Relaxed surfaces of Ni2Mn7Mg7O16 (P-42m)

Miller indices refer to the conventional cell with roughly a = 6.1 Å, c = 8.6 Å. A slab's termination, or an adsorbate's site, needn't be the most stable one. Unless it was free, the lattice is the bulk crystal's, which may come from another functional.

A (001) slab (14 Mg, 14 Mn, 4 Ni and 32 O atoms, net moment 2 μB), relaxed in r2SCAN+U with the first 32 atoms held:
64
Lattice="6.0908 0 0 0 6.0931 0 0 0 29.6096" pbc="T T F"
O 3.033 0.004 11.456
Mg 1.503 1.517 11.526
Mn 4.567 1.526 11.542
O 6.08 3.052 11.456
Mn 1.516 4.578 11.528
Mg 4.565 4.58 11.526
O 6.076 0.001 11.572
O 3.033 3.044 11.593
O 1.49 1.5 13.609
O 4.557 4.57 13.61
Ni 3.019 3.04 13.703
Mn 6.064 3.025 13.703
Mn 3.019 6.068 13.703
Mg 6.064 6.081 13.703
O 4.548 1.5 13.797
O 1.48 4.57 13.796
O 6.052 0.001 15.834
O 3.005 3.044 15.813
Mn 1.47 1.526 15.864
Mg 4.534 1.517 15.88
Mg 1.473 4.58 15.88
Mn 4.521 4.578 15.878
O 3.004 0.004 15.95
O 6.048 3.052 15.95
Mg 3.01 0.014 18.029
Ni 6.055 0.005 18.029
O 4.552 1.509 17.956
Mg 6.055 3.048 18.029
Mn 3.01 3.065 18.029
O 1.465 4.597 17.953
O 1.468 1.509 18.103
O 4.554 4.597 18.106
O 6.071 0.005 7.222
Mn 1.494 1.519 7.202
O 3.019 3.046 7.178
Mn 4.545 4.572 7.222
O 3.026 0.002 7.269
Mg 4.558 1.513 7.294
O 6.067 3.05 7.269
Mg 1.487 4.585 7.292
O 4.571 1.508 9.322
O 1.481 4.599 9.318
Mg 3.027 0.014 9.374
Ni 6.072 0.006 9.378
O 1.485 1.509 9.437
Mg 6.074 3.047 9.374
Mn 3.026 3.066 9.372
O 4.572 4.597 9.44
O 3.015 0.004 20.12
O 6.063 3.052 20.12
O 6.058 0.002 20.203
Mg 1.484 1.517 20.181
Mn 4.55 1.525 20.2
O 3.017 3.044 20.22
Mn 1.496 4.58 20.183
Mg 4.547 4.581 20.182
O 1.479 1.512 22.269
Ni 3.007 3.036 22.266
O 4.534 4.568 22.269
Mg 6.052 6.084 22.278
O 4.532 1.507 22.421
Mn 6.047 3.034 22.383
O 1.473 4.566 22.416
Mn 2.999 6.076 22.386

A (110) slab (21 Mg, 21 Mn, 6 Ni and 48 O atoms, net moment 3 μB), relaxed in r2SCAN+U with the first 32 atoms held:
96
Lattice="8.6153 0 0 -0.0126 8.653 0 0 0 25.1301" pbc="T T F"
O 2.126 0.061 11.481
O 6.493 0.064 11.481
Mg 2.145 2.137 11.491
Mg 6.475 2.137 11.491
O -0.001 2.183 11.489
O 4.307 2.204 11.493
O 2.124 4.22 11.496
O 6.463 4.221 11.495
Ni 4.293 4.314 11.489
Mg 8.597 4.314 11.493
O 4.287 6.424 11.479
O 8.598 6.445 11.479
Mn 2.128 6.475 11.468
Mn 6.444 6.489 11.468
Ni -0.012 8.64 11.481
Mn 4.305 8.64 11.472
Mn 0.009 2.136 13.644
O 2.156 2.064 13.643
O 6.467 2.064 13.643
O 8.594 4.403 13.627
Mg 4.288 6.487 13.641
Mg 8.595 6.488 13.618
O 2.136 6.558 13.629
O 6.443 6.558 13.626
O -0.013 8.561 13.604
Mg 2.147 8.637 13.629
Mg 6.446 8.637 13.637
Mn 4.317 2.15 13.651
Mn 2.126 4.311 13.656
Mn 6.436 4.311 13.654
O 4.286 4.404 13.659
O 4.295 8.564 13.662
Mn 2.143 6.49 7.125
Mn 6.433 6.481 7.122
Mn 0.01 0.001 7.16
O 2.185 0.061 7.215
O 6.436 0.057 7.213
O -0.001 2.192 7.162
Mg 2.167 2.157 7.241
O 4.306 2.171 7.167
Mg 6.449 2.154 7.239
O 2.156 4.25 7.155
O 6.44 4.247 7.155
Mg 4.294 4.3 7.236
O 8.597 6.44 7.202
O 4.292 6.46 7.198
Ni 4.309 0.023 7.273
Ni 8.602 4.292 7.269
Mn 0.01 2.147 9.337
O 2.159 2.077 9.349
O 6.465 2.076 9.348
Mn 4.318 2.15 9.339
Mn 2.134 4.332 9.334
Mn 6.437 4.332 9.334
O 4.291 4.403 9.334
Mg 4.29 6.49 9.309
Mg 8.597 6.501 9.323
O 2.138 6.557 9.308
O 6.445 6.557 9.311
Mg 2.129 8.636 9.335
O 4.296 8.566 9.324
Mg 6.467 8.636 9.327
O 8.595 4.409 9.36
O -0.011 8.574 9.361
O 2.189 0.057 15.764
O 6.426 0.054 15.764
Mg 2.163 2.141 15.804
Mg 6.453 2.141 15.804
O -0.002 2.198 15.814
O 4.305 2.176 15.807
O 2.154 4.222 15.818
O 6.428 4.22 15.818
Mg 4.289 4.298 15.814
Ni 8.6 4.3 15.809
O 4.289 6.439 15.768
O 8.593 6.412 15.767
Mn 2.134 6.466 15.776
Mn 6.436 6.453 15.776
Mn -0.006 8.646 15.769
Ni 4.294 8.645 15.777
Mg 2.155 8.614 17.846
Mg 6.434 8.612 17.842
O 2.156 2.068 17.94
O 6.463 2.067 17.94
O 4.286 4.384 17.92
O 8.591 4.375 17.941
Mg 4.289 6.501 17.85
Mg 8.595 6.485 17.864
O 4.293 8.575 17.887
O 8.602 8.57 17.922
Mn 0.006 2.13 17.985
Mn 4.315 2.111 17.966
Mn 2.129 4.319 17.986
Mn 6.435 4.318 17.99
O 2.135 6.533 17.963
O 6.444 6.532 17.965
